Relaxed crystal structures

DyCo4In (F-43m), relaxed in r2SCAN:
{"group": "F-43m", "cell": {"a": 7.063}, "sites": [["Dy", "4a", 0, 0, 0], ["Co", "16e", 0.6261, 0.6261, 0.6261], ["In", "4c", 0.25, 0.25, 0.25]]}

ZrTaCo4 (F-43m), relaxed in r2SCAN:
{"group": "F-43m", "cell": {"a": 6.84}, "sites": [["Zr", "4a", 0, 0, 0], ["Ta", "4c", 0.25, 0.25, 0.25], ["Co", "16e", 0.6247, 0.6247, 0.6247]]}

HfMnCo4 (F-43m), relaxed in r2SCAN:
{"group": "F-43m", "cell": {"a": 6.754}, "sites": [["Hf", "4a", 0, 0, 0], ["Mn", "4c", 0.25, 0.25, 0.25], ["Co", "16e", 0.6247, 0.6247, 0.6247]]}

NbMnCo4 (F-43m), relaxed in r2SCAN:
{"group": "F-43m", "cell": {"a": 6.676}, "sites": [["Nb", "4a", 0, 0, 0], ["Mn", "4c", 0.25, 0.25, 0.25], ["Co", "16e", 0.6244, 0.6244, 0.6244]]}

HfCo4Al (F-43m), relaxed in r2SCAN:
{"group": "F-43m", "cell": {"a": 6.748}, "sites": [["Hf", "4a", 0, 0, 0], ["Co", "16e", 0.6254, 0.6254, 0.6254], ["Al", "4c", 0.25, 0.25, 0.25]]}

TbMgCo4 (F-43m), relaxed in r2SCAN:
{"group": "F-43m", "cell": {"a": 7.015}, "sites": [["Tb", "4a", 0, 0, 0], ["Mg", "4c", 0.25, 0.25, 0.25], ["Co", "16e", 0.6252, 0.6252, 0.6252]]}

ZrNbCo4 (F-43m), relaxed in r2SCAN:
{"group": "F-43m", "cell": {"a": 6.859}, "sites": [["Zr", "4a", 0, 0, 0], ["Nb", "4c", 0.25, 0.25, 0.25], ["Co", "16e", 0.6246, 0.6246, 0.6246]]}

HoZrCo4 (F-43m), relaxed in r2SCAN:
{"group": "F-43m", "cell": {"a": 7.016}, "sites": [["Ho", "4a", 0, 0, 0], ["Zr", "4c", 0.25, 0.25, 0.25], ["Co", "16e", 0.6248, 0.6248, 0.6248]]}

SmYCo4 (F-43m), relaxed in r2SCAN:
{"group": "F-43m", "cell": {"a": 7.212}, "sites": [["Sm", "4a", 0, 0, 0], ["Y", "4c", 0.25, 0.25, 0.25], ["Co", "16e", 0.6249, 0.6249, 0.6249]]}

TbHoCo4 (F-43m), relaxed in r2SCAN:
{"group": "F-43m", "cell": {"a": 7.141}, "sites": [["Tb", "4a", 0, 0, 0], ["Ho", "4c", 0.25, 0.25, 0.25], ["Co", "16e", 0.6249, 0.6249, 0.6249]]}
